Relaxed crystal structures

Ru3IrSb9Te3 (R3), relaxed in r2SCAN:
{"group": "R3", "cell": {"a": 13.195, "c": 8.085}, "sites": [["Ir", "3a", 0, 0, 0.5], ["Ru", "9b", 0.3331, 0.1674, 0.1679], ["Sb", "9b", 0.1677, 0.9924, 0.3332], ["Sb", "9b", 0.8379, 0.0084, 0.68], ["Te", "9b", 0.0625, 0.7861, 0.1257], ["Sb", "9b", 0.9393, 0.2167, 0.8797]]}

CoRu3Sb9Te3 (R3), relaxed in r2SCAN:
{"group": "R3", "cell": {"a": 13.076, "c": 8.057}, "sites": [["Co", "3a", 0, 0, 0.5], ["Ru", "9b", 0.3331, 0.1676, 0.1672], ["Sb", "9b", 0.1635, 0.9937, 0.3362], ["Sb", "9b", 0.842, 0.0076, 0.6754], ["Te", "9b", 0.0631, 0.7864, 0.1252], ["Sb", "9b", 0.9386, 0.2168, 0.8786]]}

Ru3RhSb9Te3 (R3), relaxed in r2SCAN:
{"group": "R3", "cell": {"a": 13.188, "c": 8.08}, "sites": [["Rh", "3a", 0, 0, 0.5], ["Ru", "9b", 0.3332, 0.1676, 0.1683], ["Sb", "9b", 0.1675, 0.9925, 0.3342], ["Sb", "9b", 0.8381, 0.0084, 0.6793], ["Te", "9b", 0.0624, 0.7862, 0.1259], ["Sb", "9b", 0.9393, 0.2167, 0.8802]]}

CoRu3Sb9Te3 (R-3), relaxed in r2SCAN:
{"group": "R-3", "cell": {"a": 13.077, "c": 16.118}, "sites": [["Co", "6c", 0, 0, 0.2479], ["Ru", "18f", 0.6689, 0.8345, 0.0826], ["Te", "18f", 0.9365, 0.2152, 0.0626], ["Sb", "18f", 0.8389, 0.0027, 0.1651], ["Sb", "18f", 0.9387, 0.2145, 0.5609], ["Sb", "18f", 0.8392, 0.0108, 0.6657]]}
